Relaxed structures from a DFT study of these cases:
- the reaction Al(hfac)* + F* + Hhfac(g) → Al(hfac)2* + HF(g) at a top Al atom (originally bonded to 4 F and 2 O) on amorphous AlOF
- the reaction Al(hfac)2* + F* → Al vacancy + AlF(hfac)2(g) at a top Al atom (originally bonded to 4 F and 2 O) on amorphous AlOF
- the reaction Al* + 3 F* → Al vacancy + AlF3(g) at a top Al atom (originally bonded to 4 F and 2 O) on amorphous AlOF
- the reaction Al* + 3 F* + 2 Hhfac(g) → Al vacancy + AlF(hfac)2(g) + 2 HF(g) at a top Al atom (originally bonded to 4 F and 2 O) on amorphous AlOF
- the vacancy left by removing a top Al atom (originally bonded to 4 F and 2 O) and 3 F on amorphous AlOF
- a top Al atom (originally bonded to 4 F and 2 O) carrying 1 hfac (the surface has 1 F fewer) on amorphous AlOF
- a top Al atom (originally bonded to 4 F and 2 O) carrying 2 hfac (the surface has 2 F fewer) on amorphous AlOF

They can include metastable forms and reference structures, such as a clean host or a free molecule. Learned potentials proposed many of the starting structures, and made any amorphous part.

A slab (Al36C10F46H2O40), relaxed in r2SCAN+rVV10 with the first 50 atoms held:
134
Lattice="11.8 0 0 0 11.8 0 0 0 30" pbc="T T F"
F 10.697 7.894 6
F 9.956 0.698 6.312
F 0.081 10.541 6.388
F 7.578 2.884 6.626
F 10.168 3.12 6.922
Al 11.182 9.065 7.038
F 0.736 4.896 7.112
F 4.406 11.67 7.09
F 0.494 1.266 7.216
F 5.581 4.692 7.21
Al 8.903 1.732 7.39
Al 10.992 11.716 7.613
F 3.149 5.864 7.743
O 7.801 0.434 7.751
O 10.007 10.14 7.834
Al 11.315 3.894 7.93
F 7.989 8.231 7.868
F 2.638 10.022 7.952
Al 6.657 3.512 8.078
O 0.449 8.503 8.326
O 5.63 2.116 8.474
Al 1.987 4.706 8.517
Al 3.735 11.307 8.586
O 10.121 1.186 8.706
Al 4.669 5.369 8.722
Al 6.506 0.613 8.793
F 8.25 3.054 8.789
O 0.904 3.211 8.783
F 10.396 4.955 8.819
Al 1.187 1.349 8.881
O 0.516 11.398 8.9
O 2.969 1.115 9.017
O 3.532 3.892 8.958
O 5.281 7.063 9.12
Al 8.951 9.459 9.069
Al 6.886 7.761 9.151
Al 1.305 9.852 9.228
F 1.041 6.029 9.378
O 5.343 11.234 9.398
Al 4.187 2.355 9.492
O 6.14 4.533 9.494
Al 11.675 7.544 9.806
O 9.956 8.141 9.762
O 7.263 9.385 9.835
O 7.86 6.577 10.014
F 2.766 10.49 10.148
Al 9.255 0.782 10.188
F 3.42 5.972 10.242
F 9.342 10.8 10.253
O 7.462 0.971 10.381
F 0.796 1.561 10.634
O 0.798 8.858 10.703
Al 5.923 10.294 10.805
Al 6.985 5.237 10.938
Al 4.435 7.255 10.855
Al 9.311 7.001 11.02
O 4.866 8.934 10.967
O 4.894 2.006 11.066
O 11.018 6.38 11.108
O 10.173 1.227 11.527
Al 6.625 2.079 11.507
F 2.272 3.454 11.543
O 5.595 6.133 11.648
O 7.297 3.659 11.785
O 4.696 11.161 11.976
F 2.595 1.103 12.247
Al 0.99 2.263 12.223
F 11.571 3.681 12.19
O 3.318 7.8 12.298
O 9.107 8.14 12.35
Al 3.793 9.619 12.322
Al 0.73 9.352 12.374
F 6.942 9.948 12.351
Al 11.66 5.476 12.465
O 8.331 5.727 12.531
Al 4.473 1.031 12.61
Al 10.634 0.175 12.767
O 11.029 10.177 12.8
O 1.543 5.494 12.897
O 2.15 10.277 12.857
O 6.261 1.242 13.049
Al 2.839 4.195 13.115
O 0.404 0.865 13.222
Al 9.33 9.669 13.22
F 4.087 2.938 13.303
F 0.822 7.902 13.284
F 8.471 2.207 13.399
Al 5.382 6.163 13.374
O 9.003 11.433 13.37
Al 8.018 4.051 13.481
Al 2.452 6.895 13.553
O 3.793 5.569 13.733
F 10.743 6.095 13.722
Al 8.22 7.212 13.671
F 1.658 3.016 13.794
O 6.387 7.525 13.815
Al 1.926 11.791 13.807
F 6.327 4.812 13.862
F 4.762 9.456 13.902
Al 7.644 0.64 13.993
Al 6.541 9.328 14.02
F 3.64 0.469 14.172
O 8.268 8.951 14.439
O 9.647 3.986 14.574
F 6.652 11.007 14.646
F 2.595 7.529 15.085
O 8.269 6.152 15.165
O 7.336 3.358 15.267
F 1.427 11.423 15.345
C 10.282 3.489 15.524
F 0.541 4.722 15.463
O 8.319 0.918 15.637
F 10.356 10.738 16
C 9.471 1.103 16.124
C 10.322 2.196 16.1
C 11.265 4.492 16.226
C 7.078 3.761 16.413
C 7.897 6.106 16.379
F 10.654 5.654 16.452
F 5.761 1.793 16.605
H 11.169 2.064 16.757
F 9.177 8.021 16.939
F 7.01 8.232 16.889
C 9.964 11.662 16.906
C 7.355 5.006 17.014
C 8.034 7.403 17.199
C 6.39 2.717 17.324
F 11.704 4.038 17.407
F 8.971 11.136 17.622
F 10.99 0.101 17.718
F 7.317 2.111 18.089
F 5.501 3.289 18.146
H 7.083 5.116 18.052
F 7.968 7.173 18.514

A slab (Al36C10F46H2O40), relaxed in r2SCAN+rVV10 with the first 50 atoms held:
134
Lattice="11.8 0 0 0 11.8 0 0 0 30" pbc="T T F"
F 10.697 7.894 6
F 9.956 0.698 6.312
F 0.081 10.541 6.388
F 7.578 2.884 6.626
F 10.168 3.12 6.922
Al 11.182 9.065 7.038
F 0.736 4.896 7.112
F 4.406 11.67 7.09
F 0.494 1.266 7.216
F 5.581 4.692 7.21
Al 8.903 1.732 7.39
Al 10.992 11.716 7.613
F 3.149 5.864 7.743
O 7.801 0.434 7.751
O 10.007 10.14 7.834
Al 11.315 3.894 7.93
F 7.989 8.231 7.868
F 2.638 10.022 7.952
Al 6.657 3.512 8.078
O 0.449 8.503 8.326
O 5.63 2.116 8.474
Al 1.987 4.706 8.517
Al 3.735 11.307 8.586
O 10.121 1.186 8.706
Al 4.669 5.369 8.722
Al 6.506 0.613 8.793
F 8.25 3.054 8.789
O 0.904 3.211 8.783
F 10.396 4.955 8.819
Al 1.187 1.349 8.881
O 0.516 11.398 8.9
O 2.969 1.115 9.017
O 3.532 3.892 8.958
O 5.281 7.063 9.12
Al 8.951 9.459 9.069
Al 6.886 7.761 9.151
Al 1.305 9.852 9.228
F 1.041 6.029 9.378
O 5.343 11.234 9.398
Al 4.187 2.355 9.492
O 6.14 4.533 9.494
Al 11.675 7.544 9.806
O 9.956 8.141 9.762
O 7.263 9.385 9.835
O 7.86 6.577 10.014
F 2.766 10.49 10.148
Al 9.255 0.782 10.188
F 3.42 5.972 10.242
F 9.342 10.8 10.253
O 7.462 0.971 10.381
F 0.799 1.562 10.635
O 0.8 8.857 10.702
Al 5.923 10.294 10.806
Al 6.985 5.238 10.937
Al 4.435 7.255 10.856
Al 9.312 6.999 11.02
O 4.864 8.935 10.968
O 4.894 2.006 11.067
O 11.02 6.379 11.108
O 10.177 1.224 11.524
Al 6.625 2.078 11.507
F 2.275 3.454 11.548
O 5.593 6.132 11.647
O 7.297 3.659 11.783
O 4.697 11.161 11.978
F 2.596 1.103 12.249
Al 0.993 2.263 12.225
F 11.572 3.681 12.192
O 3.326 7.797 12.309
O 9.108 8.141 12.347
Al 3.797 9.619 12.327
Al 0.731 9.352 12.373
F 6.944 9.949 12.352
Al 11.66 5.477 12.466
O 8.336 5.727 12.525
Al 4.475 1.031 12.612
Al 10.636 0.174 12.767
O 11.032 10.176 12.8
O 1.543 5.493 12.899
O 2.152 10.276 12.858
O 6.263 1.242 13.049
Al 2.84 4.194 13.121
O 0.405 0.865 13.223
Al 9.333 9.669 13.22
F 4.089 2.936 13.308
F 0.823 7.901 13.28
F 8.48 2.201 13.388
Al 5.377 6.17 13.373
O 9.007 11.432 13.374
Al 8.022 4.05 13.474
Al 2.45 6.892 13.559
O 3.793 5.567 13.745
F 10.739 6.1 13.72
Al 8.223 7.21 13.668
F 1.658 3.017 13.799
O 6.389 7.529 13.81
Al 1.926 11.79 13.809
F 6.331 4.825 13.854
F 4.765 9.459 13.907
Al 7.648 0.643 13.992
Al 6.546 9.329 14.023
F 3.64 0.467 14.173
O 8.273 8.948 14.439
O 9.65 3.983 14.571
F 6.658 11.008 14.647
F 2.572 7.516 15.096
O 7.328 3.348 15.233
O 8.263 6.148 15.163
F 1.424 11.418 15.345
C 10.28 3.492 15.528
F 0.525 4.746 15.455
O 8.317 0.922 15.64
F 10.336 10.738 16.03
C 9.465 1.11 16.136
C 10.315 2.204 16.114
C 11.259 4.5 16.226
C 7.014 3.758 16.362
C 7.838 6.102 16.359
F 5.711 1.775 16.49
F 10.635 5.654 16.463
H 11.157 2.077 16.778
F 6.942 8.235 16.839
C 9.952 11.673 16.928
C 7.261 5.005 16.97
F 9.105 8.008 16.972
C 6.274 2.72 17.238
C 7.948 7.397 17.186
F 11.716 4.047 17.401
F 10.981 0.112 17.736
F 8.956 11.161 17.651
F 5.317 3.298 17.974
H 6.94 5.119 17.994
F 7.146 2.138 18.081
F 7.83 7.166 18.497

A slab (Al36C10F46H2O40), relaxed in r2SCAN+rVV10 with the first 50 atoms held:
134
Lattice="11.8 0 0 0 11.8 0 0 0 30" pbc="T T F"
F 10.697 7.894 6
F 9.956 0.698 6.312
F 0.081 10.541 6.388
F 7.578 2.884 6.626
F 10.168 3.12 6.922
Al 11.182 9.065 7.038
F 0.736 4.896 7.112
F 4.406 11.67 7.09
F 0.494 1.266 7.216
F 5.581 4.692 7.21
Al 8.903 1.732 7.39
Al 10.992 11.716 7.613
F 3.149 5.864 7.743
O 7.801 0.434 7.751
O 10.007 10.14 7.834
Al 11.315 3.894 7.93
F 7.989 8.231 7.868
F 2.638 10.022 7.952
Al 6.657 3.512 8.078
O 0.449 8.503 8.326
O 5.63 2.116 8.474
Al 1.987 4.706 8.517
Al 3.735 11.307 8.586
O 10.121 1.186 8.706
Al 4.669 5.369 8.722
Al 6.506 0.613 8.793
F 8.25 3.054 8.789
O 0.904 3.211 8.783
F 10.396 4.955 8.819
Al 1.187 1.349 8.881
O 0.516 11.398 8.9
O 2.969 1.115 9.017
O 3.532 3.892 8.958
O 5.281 7.063 9.12
Al 8.951 9.459 9.069
Al 6.886 7.761 9.151
Al 1.305 9.852 9.228
F 1.041 6.029 9.378
O 5.343 11.234 9.398
Al 4.187 2.355 9.492
O 6.14 4.533 9.494
Al 11.675 7.544 9.806
O 9.956 8.141 9.762
O 7.263 9.385 9.835
O 7.86 6.577 10.014
F 2.766 10.49 10.148
Al 9.255 0.782 10.188
F 3.42 5.972 10.242
F 9.342 10.8 10.253
O 7.462 0.971 10.381
F 0.742 1.421 10.569
O 0.749 8.891 10.704
Al 5.894 10.272 10.802
Al 6.98 5.263 10.896
Al 4.421 7.224 10.899
O 4.812 8.917 10.941
O 4.977 2.065 11.059
O 10.993 6.42 11.13
Al 9.274 7.112 11.089
Al 6.713 2.105 11.511
F 2.466 3.453 11.467
F 0.073 3.495 11.608
O 9.955 1.25 11.688
O 5.553 6.019 11.677
O 7.521 3.67 11.767
F 2.696 1.127 12.018
O 4.666 11.162 11.965
Al 1.162 2.123 12.092
Al 11.675 5.162 12.098
O 3.193 7.777 12.208
Al 3.669 9.623 12.221
O 8.189 5.995 12.412
Al 0.594 9.388 12.381
F 6.763 9.861 12.358
O 9.161 8.228 12.482
Al 4.491 1.055 12.557
F 10.184 4.6 12.802
O 1.417 5.409 12.873
O 2.069 10.258 12.851
O 10.975 10.282 12.873
Al 10.517 0.259 12.996
O 6.338 1.271 13.037
O 0.481 0.828 13.097
Al 2.829 4.146 13.076
Al 8.357 4.405 13.206
F 0.699 7.87 13.212
F 4.1 2.901 13.326
Al 5.414 5.948 13.427
O 8.778 11.333 13.413
Al 2.342 6.859 13.457
Al 8.013 7.399 13.617
Al 9.397 9.639 13.585
F 1.628 2.981 13.677
O 3.749 5.517 13.678
O 6.188 7.465 13.799
Al 1.857 11.732 13.836
F 4.501 9.386 13.853
F 6.591 4.728 13.968
Al 6.252 9.276 13.984
Al 7.388 0.343 14.11
F 3.551 0.497 14.076
O 7.932 9.016 14.465
O 9.053 3.537 14.604
F 6.247 10.924 14.698
O 10.431 0.418 14.913
F 10.869 5.784 14.926
F 2.415 7.395 15.029
O 10.461 8.835 15.034
O 8.442 6.438 15.062
C 10.078 3.501 15.392
F 1.429 11.535 15.416
F 7.786 1.162 15.5
C 10.919 4.752 15.782
F 0.416 4.423 15.876
C 10.361 1.054 15.963
C 10.523 2.444 16.127
C 10.354 8.428 16.203
C 8.454 6.844 16.286
F 0.688 9.412 16.575
F 6.219 6.313 16.725
C 9.277 7.77 16.855
H 11.144 2.692 16.983
F 7.679 4.744 17.042
F 10.538 5.184 16.994
F 9.662 10.864 17.033
C 11.629 8.557 17.079
C 7.472 6.06 17.158
F 0.406 7.346 17.154
C 10.255 0.242 17.27
F 11.464 0.021 17.79
H 9.277 7.82 17.935
F 9.526 0.898 18.174
F 11.317 8.933 18.333
F 7.535 6.387 18.448

A slab (Al36C10F46H2O40), relaxed in r2SCAN+rVV10 with the first 50 atoms held:
134
Lattice="11.8 0 0 0 11.8 0 0 0 30" pbc="T T F"
F 10.697 7.894 6
F 9.956 0.698 6.312
F 0.081 10.541 6.388
F 7.578 2.884 6.626
F 10.168 3.12 6.922
Al 11.182 9.065 7.038
F 0.736 4.896 7.112
F 4.406 11.67 7.09
F 0.494 1.266 7.216
F 5.581 4.692 7.21
Al 8.903 1.732 7.39
Al 10.992 11.716 7.613
F 3.149 5.864 7.743
O 7.801 0.434 7.751
O 10.007 10.14 7.834
Al 11.315 3.894 7.93
F 7.989 8.231 7.868
F 2.638 10.022 7.952
Al 6.657 3.512 8.078
O 0.449 8.503 8.326
O 5.63 2.116 8.474
Al 1.987 4.706 8.517
Al 3.735 11.307 8.586
O 10.121 1.186 8.706
Al 4.669 5.369 8.722
Al 6.506 0.613 8.793
F 8.25 3.054 8.789
O 0.904 3.211 8.783
F 10.396 4.955 8.819
Al 1.187 1.349 8.881
O 0.516 11.398 8.9
O 2.969 1.115 9.017
O 3.532 3.892 8.958
O 5.281 7.063 9.12
Al 8.951 9.459 9.069
Al 6.886 7.761 9.151
Al 1.305 9.852 9.228
F 1.041 6.029 9.378
O 5.343 11.234 9.398
Al 4.187 2.355 9.492
O 6.14 4.533 9.494
Al 11.675 7.544 9.806
O 9.956 8.141 9.762
O 7.263 9.385 9.835
O 7.86 6.577 10.014
F 2.766 10.49 10.148
Al 9.255 0.782 10.188
F 3.42 5.972 10.242
F 9.342 10.8 10.253
O 7.462 0.971 10.381
F 0.707 1.562 10.582
O 0.742 8.896 10.711
Al 4.424 7.255 10.828
Al 5.904 10.283 10.799
Al 6.999 5.227 10.947
O 4.811 8.943 10.914
Al 9.303 7.018 11.006
O 4.956 2.04 11.066
O 10.994 6.365 11.064
Al 6.688 2.07 11.543
F 2.269 3.47 11.504
O 10.002 1.247 11.642
O 5.57 6.108 11.618
O 7.428 3.624 11.902
O 4.689 11.159 11.98
F 2.656 1.144 12.093
F 11.578 3.645 12.082
Al 1.016 2.23 12.156
O 3.299 7.764 12.263
O 9.083 8.169 12.327
Al 3.727 9.614 12.259
Al 11.625 5.415 12.384
O 8.268 5.821 12.441
Al 0.612 9.412 12.382
F 6.818 9.839 12.374
Al 4.459 1.054 12.564
O 2.106 10.256 12.815
O 1.486 5.488 12.858
O 10.936 10.237 12.913
Al 10.513 0.29 12.98
O 0.476 0.801 13.056
O 6.306 1.223 13.07
Al 2.783 4.19 13.098
F 0.753 7.918 13.232
Al 9.243 9.685 13.213
F 4.061 2.948 13.289
Al 5.262 6.155 13.325
O 8.739 11.366 13.296
Al 8.035 4.35 13.537
Al 2.368 6.905 13.51
F 10.649 6.042 13.595
Al 8.146 7.254 13.603
O 3.705 5.562 13.743
F 1.611 3.011 13.756
F 6.234 4.837 13.819
O 6.308 7.462 13.794
Al 1.889 11.757 13.761
F 4.626 9.358 13.854
Al 6.395 9.212 14.017
Al 7.383 0.314 14.12
F 3.576 0.491 14.109
O 9.688 3.837 14.339
O 8.163 8.909 14.423
O 10.318 1.065 14.601
F 6.363 10.81 14.754
O 7.345 3.209 14.929
O 8.161 5.955 14.978
F 2.495 7.534 15.046
F 1.37 11.384 15.29
C 10.215 3.767 15.509
F 0.409 5.006 15.493
F 7.897 0.829 15.616
C 10.29 1.335 15.805
F 5.451 1.659 15.965
C 6.935 3.528 16.057
C 11.02 4.967 16.124
F 10.473 6.173 16.067
C 7.696 5.876 16.183
F 10.257 10.801 16.228
C 10.312 2.641 16.305
C 7.159 4.747 16.744
F 6.6 7.913 16.657
C 10.4 0.184 16.829
C 6.002 2.536 16.797
F 8.758 7.893 16.903
C 7.665 7.164 17.033
H 10.607 2.755 17.335
F 11.585 0.221 17.444
F 4.999 3.236 17.362
F 11.278 4.747 17.426
F 9.457 0.302 17.772
F 6.65 1.9 17.771
H 6.782 4.82 17.752
F 7.502 6.875 18.326

A slab (Al36C10F46H2O40), relaxed in r2SCAN+rVV10 with the first 50 atoms held:
134
Lattice="11.8 0 0 0 11.8 0 0 0 30" pbc="T T F"
F 10.697 7.894 6
F 9.956 0.698 6.312
F 0.081 10.541 6.388
F 7.578 2.884 6.626
F 10.168 3.12 6.922
Al 11.182 9.065 7.038
F 0.736 4.896 7.112
F 4.406 11.67 7.09
F 0.494 1.266 7.216
F 5.581 4.692 7.21
Al 8.903 1.732 7.39
Al 10.992 11.716 7.613
F 3.149 5.864 7.743
O 7.801 0.434 7.751
O 10.007 10.14 7.834
Al 11.315 3.894 7.93
F 7.989 8.231 7.868
F 2.638 10.022 7.952
Al 6.657 3.512 8.078
O 0.449 8.503 8.326
O 5.63 2.116 8.474
Al 1.987 4.706 8.517
Al 3.735 11.307 8.586
O 10.121 1.186 8.706
Al 4.669 5.369 8.722
Al 6.506 0.613 8.793
F 8.25 3.054 8.789
O 0.904 3.211 8.783
F 10.396 4.955 8.819
Al 1.187 1.349 8.881
O 0.516 11.398 8.9
O 2.969 1.115 9.017
O 3.532 3.892 8.958
O 5.281 7.063 9.12
Al 8.951 9.459 9.069
Al 6.886 7.761 9.151
Al 1.305 9.852 9.228
F 1.041 6.029 9.378
O 5.343 11.234 9.398
Al 4.187 2.355 9.492
O 6.14 4.533 9.494
Al 11.675 7.544 9.806
O 9.956 8.141 9.762
O 7.263 9.385 9.835
O 7.86 6.577 10.014
F 2.766 10.49 10.148
Al 9.255 0.782 10.188
F 3.42 5.972 10.242
F 9.342 10.8 10.253
O 7.462 0.971 10.381
F 0.734 1.427 10.596
O 0.717 8.902 10.705
Al 6.963 5.277 10.916
Al 5.988 10.314 10.857
Al 9.26 7.076 11.04
Al 4.473 7.196 10.985
O 4.957 2.056 11.058
O 10.968 6.387 11.146
O 5.022 8.877 11.158
Al 6.7 2.136 11.474
F 2.394 3.427 11.459
O 9.969 1.239 11.664
F 11.772 3.465 11.731
O 7.58 3.658 11.696
O 5.569 5.987 11.791
O 4.727 11.151 12.036
F 2.66 1.092 12.061
Al 1.14 2.116 12.133
Al 11.614 5.159 12.182
O 3.177 7.8 12.199
F 7.366 10.478 12.159
O 8.243 5.981 12.35
O 9.017 8.298 12.301
Al 0.543 9.391 12.379
Al 3.77 9.583 12.354
Al 4.475 1.062 12.567
O 10.814 10.268 12.788
Al 10.56 0.254 12.922
O 1.378 5.406 12.888
O 2.051 10.239 12.857
O 6.33 1.341 13.026
Al 2.811 4.152 13.045
F 10.195 4.657 13.094
Al 8.962 9.89 13.109
O 0.44 0.817 13.198
Al 8.337 4.403 13.173
F 0.633 7.886 13.22
F 4.08 2.885 13.305
Al 2.34 6.85 13.44
Al 8.019 7.432 13.524
O 3.712 5.523 13.608
F 1.65 2.964 13.686
Al 5.43 5.92 13.652
F 6.639 4.594 13.849
O 6.256 7.468 13.821
O 8.97 11.658 13.788
Al 1.851 11.668 13.892
F 4.546 9.355 13.966
Al 7.32 0.408 14.1
F 3.512 0.489 14.126
O 8.022 9.061 14.392
O 8.715 3.222 14.532
F 6.314 10.902 14.622
Al 6.199 9.068 14.699
O 8.529 6.298 14.876
F 2.396 7.399 15.006
F 11.403 2.84 15.239
F 1.312 11.3 15.407
F 10.89 4.927 15.523
O 5.428 5.762 15.631
O 7.078 1.261 15.659
C 9.183 3.214 15.72
F 10.516 7.673 15.791
C 10.636 3.69 15.942
C 8.406 6.636 16.124
F 5.853 8.822 16.305
C 7.457 1.821 16.712
C 6.015 6.005 16.688
C 9.627 7.358 16.732
C 8.544 2.682 16.826
C 7.348 6.439 16.962
F 10.992 3.612 17.222
F 9.257 8.48 17.357
F 10.232 6.571 17.643
F 3.896 5.572 17.684
F 5.371 1.778 17.771
H 8.938 2.89 17.809
C 6.644 1.425 17.956
C 5.169 5.78 17.967
H 7.507 6.751 17.986
F 6.704 0.105 18.131
F 5.653 4.679 18.594
F 5.267 6.805 18.817
F 7.1 2.026 19.059

A slab (Al36C10F46H2O40), relaxed in r2SCAN+rVV10 with the first 50 atoms held:
134
Lattice="11.8 0 0 0 11.8 0 0 0 30" pbc="T T F"
F 10.697 7.894 6
F 9.956 0.698 6.312
F 0.081 10.541 6.388
F 7.578 2.884 6.626
F 10.168 3.12 6.922
Al 11.182 9.065 7.038
F 0.736 4.896 7.112
F 4.406 11.67 7.09
F 0.494 1.266 7.216
F 5.581 4.692 7.21
Al 8.903 1.732 7.39
Al 10.992 11.716 7.613
F 3.149 5.864 7.743
O 7.801 0.434 7.751
O 10.007 10.14 7.834
Al 11.315 3.894 7.93
F 7.989 8.231 7.868
F 2.638 10.022 7.952
Al 6.657 3.512 8.078
O 0.449 8.503 8.326
O 5.63 2.116 8.474
Al 1.987 4.706 8.517
Al 3.735 11.307 8.586
O 10.121 1.186 8.706
Al 4.669 5.369 8.722
Al 6.506 0.613 8.793
F 8.25 3.054 8.789
O 0.904 3.211 8.783
F 10.396 4.955 8.819
Al 1.187 1.349 8.881
O 0.516 11.398 8.9
O 2.969 1.115 9.017
O 3.532 3.892 8.958
O 5.281 7.063 9.12
Al 8.951 9.459 9.069
Al 6.886 7.761 9.151
Al 1.305 9.852 9.228
F 1.041 6.029 9.378
O 5.343 11.234 9.398
Al 4.187 2.355 9.492
O 6.14 4.533 9.494
Al 11.675 7.544 9.806
O 9.956 8.141 9.762
O 7.263 9.385 9.835
O 7.86 6.577 10.014
F 2.766 10.49 10.148
Al 9.255 0.782 10.188
F 3.42 5.972 10.242
F 9.342 10.8 10.253
O 7.462 0.971 10.381
F 0.729 1.441 10.569
O 0.736 8.905 10.714
Al 5.927 10.299 10.782
Al 6.951 5.299 10.886
Al 4.426 7.242 10.906
O 4.968 2.041 11.031
Al 9.289 7.068 11.082
O 4.951 8.905 11.067
O 10.971 6.379 11.255
Al 6.681 2.142 11.447
F 2.504 3.384 11.394
O 9.978 1.186 11.682
O 7.441 3.695 11.682
O 5.578 6.107 11.711
F 0.093 3.475 11.806
F 2.732 1.078 11.964
O 4.74 11.162 12.047
Al 1.214 2.111 12.088
F 7.122 10.444 12.143
O 3.244 7.801 12.24
Al 11.59 5.133 12.413
O 8.153 6.008 12.439
O 9.091 8.27 12.401
Al 0.651 9.382 12.403
Al 3.813 9.588 12.372
Al 4.464 1.093 12.548
F 9.932 4.318 12.641
O 1.545 5.429 12.662
O 2.151 10.212 12.901
O 6.353 1.313 12.999
Al 2.868 4.171 12.972
O 11.001 10.253 12.979
Al 10.595 0.345 13.058
O 0.57 0.776 13.091
Al 8.247 4.358 13.133
F 0.701 7.861 13.22
F 4.156 2.904 13.251
Al 2.367 6.819 13.419
Al 9.313 9.728 13.36
Al 7.193 11.671 13.42
Al 5.433 5.985 13.462
F 1.743 2.957 13.628
O 8.896 11.437 13.567
O 3.786 5.515 13.663
Al 8.082 7.392 13.659
F 6.511 4.667 13.871
F 4.725 9.298 13.906
Al 1.897 11.68 13.881
F 3.545 0.539 14.093
O 6.333 7.323 14.127
O 11.482 5.089 14.316
O 8.057 9.038 14.469
O 8.598 3.387 14.597
O 10.408 1.281 14.695
F 6.371 10.932 14.725
O 9.148 6.493 14.842
Al 6.249 9.027 14.864
F 2.307 7.256 15.028
F 1.429 11.358 15.429
C 11.582 5.129 15.555
F 2.073 4.463 15.683
C 9.885 1.102 15.808
C 8.321 2.984 15.774
F 10.628 10.639 15.789
F 0.546 2.953 16.039
F 5.984 3.166 16.033
C 9.62 6.5 16.028
C 0.866 4.241 16.217
C 8.952 1.95 16.428
F 7.154 4.966 16.376
C 10.763 5.851 16.43
F 5.701 9.014 16.413
C 7.138 3.634 16.519
C 10.247 11.628 16.607
F 7.607 7.45 16.859
C 8.89 7.285 17.131
F 9.464 8.49 17.258
F 9.195 11.198 17.313
H 8.618 1.699 17.421
F 11.239 0.094 17.454
F 0.962 4.461 17.529
H 11.019 5.871 17.476
F 7.174 3.372 17.828
F 8.99 6.657 18.311

A slab (Al36C10F46H2O40), relaxed in r2SCAN+rVV10 with the first 50 atoms held:
134
Lattice="11.8 0 0 0 11.8 0 0 0 30" pbc="T T F"
F 10.697 7.894 6
F 9.956 0.698 6.312
F 0.081 10.541 6.388
F 7.578 2.884 6.626
F 10.168 3.12 6.922
Al 11.182 9.065 7.038
F 0.736 4.896 7.112
F 4.406 11.67 7.09
F 0.494 1.266 7.216
F 5.581 4.692 7.21
Al 8.903 1.732 7.39
Al 10.992 11.716 7.613
F 3.149 5.864 7.743
O 7.801 0.434 7.751
O 10.007 10.14 7.834
Al 11.315 3.894 7.93
F 7.989 8.231 7.868
F 2.638 10.022 7.952
Al 6.657 3.512 8.078
O 0.449 8.503 8.326
O 5.63 2.116 8.474
Al 1.987 4.706 8.517
Al 3.735 11.307 8.586
O 10.121 1.186 8.706
Al 4.669 5.369 8.722
Al 6.506 0.613 8.793
F 8.25 3.054 8.789
O 0.904 3.211 8.783
F 10.396 4.955 8.819
Al 1.187 1.349 8.881
O 0.516 11.398 8.9
O 2.969 1.115 9.017
O 3.532 3.892 8.958
O 5.281 7.063 9.12
Al 8.951 9.459 9.069
Al 6.886 7.761 9.151
Al 1.305 9.852 9.228
F 1.041 6.029 9.378
O 5.343 11.234 9.398
Al 4.187 2.355 9.492
O 6.14 4.533 9.494
Al 11.675 7.544 9.806
O 9.956 8.141 9.762
O 7.263 9.385 9.835
O 7.86 6.577 10.014
F 2.766 10.49 10.148
Al 9.255 0.782 10.188
F 3.42 5.972 10.242
F 9.342 10.8 10.253
O 7.462 0.971 10.381
F 0.737 1.422 10.587
O 0.796 8.849 10.7
Al 4.479 7.219 10.888
Al 5.969 10.306 10.852
Al 6.92 5.291 10.964
Al 9.284 7.038 11.006
O 4.945 1.99 11.061
O 10.959 6.356 11.083
O 4.881 8.909 11.07
F 2.371 3.257 11.391
Al 6.667 2.086 11.536
O 10.046 1.247 11.613
F 11.658 3.466 11.825
O 5.535 6.083 11.77
O 7.225 3.716 11.969
O 4.756 11.137 12.038
Al 1.063 2.108 12.134
F 2.63 0.992 12.173
Al 11.662 5.204 12.182
F 7.282 10.299 12.162
O 9.077 8.228 12.278
O 8.165 5.917 12.426
Al 0.626 9.372 12.362
O 1.539 5.378 12.526
Al 3.877 9.587 12.474
Al 4.511 1.018 12.617
O 3.519 7.647 12.59
O 10.902 10.213 12.721
Al 10.594 0.214 12.859
Al 2.832 4.073 12.931
O 2.15 10.169 12.862
Al 9.038 9.841 13.032
O 6.374 1.257 13.073
O 0.458 0.767 13.16
F 0.797 7.84 13.153
F 4.066 2.795 13.264
Al 7.77 4.556 13.492
F 10.711 5.243 13.547
Al 5.004 6.509 13.478
Al 2.263 6.666 13.519
Al 8.09 7.446 13.539
O 8.996 11.561 13.55
F 1.606 2.997 13.652
O 3.665 5.368 13.682
O 6.353 7.626 13.739
Al 1.934 11.69 13.802
F 4.727 9.535 14.046
F 3.617 0.431 14.165
Al 7.494 0.44 14.173
O 8.865 3.501 14.443
O 8.2 9.056 14.396
O 6.209 4.958 14.504
Al 6.412 9.167 14.743
F 6.505 10.968 14.811
O 8.557 6.192 14.854
F 10.451 1.455 15.029
F 1.755 6.67 15.113
O 4.324 7.268 15.122
F 1.404 11.279 15.316
F 5.808 2.467 15.411
C 9.61 3.654 15.462
F 10.617 7.998 15.469
F 7.954 1.219 15.556
C 5.782 4.764 15.748
C 9.395 6.033 15.806
C 10.485 2.462 15.904
F 11.759 2.868 15.996
C 9.826 4.796 16.224
C 4.471 6.829 16.262
F 6.157 8.777 16.345
C 6.026 3.382 16.351
C 9.995 7.302 16.43
C 5.115 5.608 16.58
F 7.279 3.298 16.823
H 10.526 4.738 17.042
F 9.037 8.05 16.968
F 3.288 8.734 17.023
F 10.103 2.021 17.095
F 5.208 3.112 17.37
F 10.883 7.003 17.376
C 3.763 7.568 17.413
H 4.945 5.24 17.581
F 2.747 6.8 17.849
F 4.602 7.741 18.442
